Relaxed surfaces of SnBa2Sc2S6 (P-1)

Miller indices refer to the conventional cell with roughly a = 8.2 Å, b = 8.2 Å, c = 8.2 Å, alpha = 93.4°, beta = 93.4°, gamma = 93.4°. A slab's termination, or an adsorbate's site, needn't be the most stable one. Unless it was free, the lattice is the bulk crystal's, which may come from another functional.

A (001) slab (8 Ba, 24 S, 8 Sc and 4 Sn atoms), relaxed in r2SCAN with the first 19 atoms held:
44
Lattice="8.1799 0 0 0.6105 8.352 0 0 0 31.5136" pbc="T T F"
S 4.746 3.081 12.567
Sc 4.067 5.535 12.815
S 3.388 7.989 13.063
S 6.491 5.792 13.578
Ba 1.802 2.521 13.68
S 7.096 1.344 14.543
Sc 5.893 3.638 14.817
Ba 1.01 6.828 14.91
S 3.597 4.8 15.307
S 8.197 4.181 16.206
Sn 5.301 8.325 16.457
S 2.047 1.155 16.669
Sc 7.743 1.812 16.968
S 5.258 2.468 17.267
Sn 2.614 3.651 17.478
S 7.899 7.794 17.73
S 4.319 7.175 18.628
Ba 6.905 5.147 19.025
Sc 2.023 8.337 19.119
S 0.444 3.19 7.997
Sn 5.219 7.55 8.163
S 2.197 0.187 8.476
Sc 7.905 0.944 8.724
S 5.496 1.455 8.926
Sn 2.409 2.644 9.441
S 8.145 6.965 9.592
S 4.512 6.218 10.346
Ba 7.061 4.281 10.533
Sc 2.18 7.36 10.755
S 0.479 1.469 11.094
Ba 5.687 0.188 11.852
S 1.633 5.222 12.139
S 0.177 2.209 19.473
Ba 5.533 1.074 20.246
S 1.395 6.214 20.415
S 4.422 3.942 20.647
Sc 3.81 6.438 21.134
S 2.587 0.52 21.494
Ba 1.528 3.394 21.91
S 6.34 6.505 22.006
Sc 5.416 4.36 22.823
S 6.903 2.429 23.107
Ba 0.825 7.706 23.08
S 3.262 5.484 23.533

A (1-10) slab (8 Ba, 24 S, 8 Sc and 4 Sn atoms), relaxed in r2SCAN with the first 18 atoms held:
44
Lattice="8.3583 0 0 1.1032 11.2176 0 0 0 28.7799" pbc="T T F"
S 6.129 5.827 12.026
S 7.355 10.641 12.338
S 4.414 8.874 12.494
S 9.006 7.621 12.778
Ba 6.144 2.689 12.871
S 3.119 1.405 13.289
S 0.726 3.99 13.33
Ba 3.464 6.162 13.673
Sn 1.055 10.246 13.952
Sn 7.945 6.25 14.828
Ba 5.537 10.333 15.107
S 7.171 1.288 15.45
S 4.778 3.873 15.491
Ba 1.753 2.589 15.909
S 8.353 8.874 16.002
S 4.586 7.622 16.286
S 1.646 5.855 16.442
S 2.871 10.669 16.754
Sn 1.228 5.023 8.429
Ba 5.477 4.894 9.217
S 8.103 6.949 9.223
S 5.468 9.301 9.445
S 8.245 3.442 9.888
Ba 2.409 8.675 10.128
S 4.377 2.267 10.243
S 1.449 0.384 10.525
S 2.695 5.385 10.542
Sc 4.922 11.148 11.159
Sc 2.11 2.596 11.334
Sc 8.555 5.515 11.401
Sc 6.565 8.352 11.407
Sc 5.787 2.682 17.446
Sc 2.436 8.144 17.373
Sc 8.803 10.981 17.379
Sc 4.079 5.348 17.621
S 6.305 11.111 18.237
S 6.448 4.895 18.255
S 3.52 3.011 18.537
Ba 6.592 7.821 18.652
S 8.011 1.837 18.892
S 3.532 7.195 19.335
Ba 2.42 0.384 19.562
S 9.256 9.547 19.557
Sn 6.669 0.256 20.351
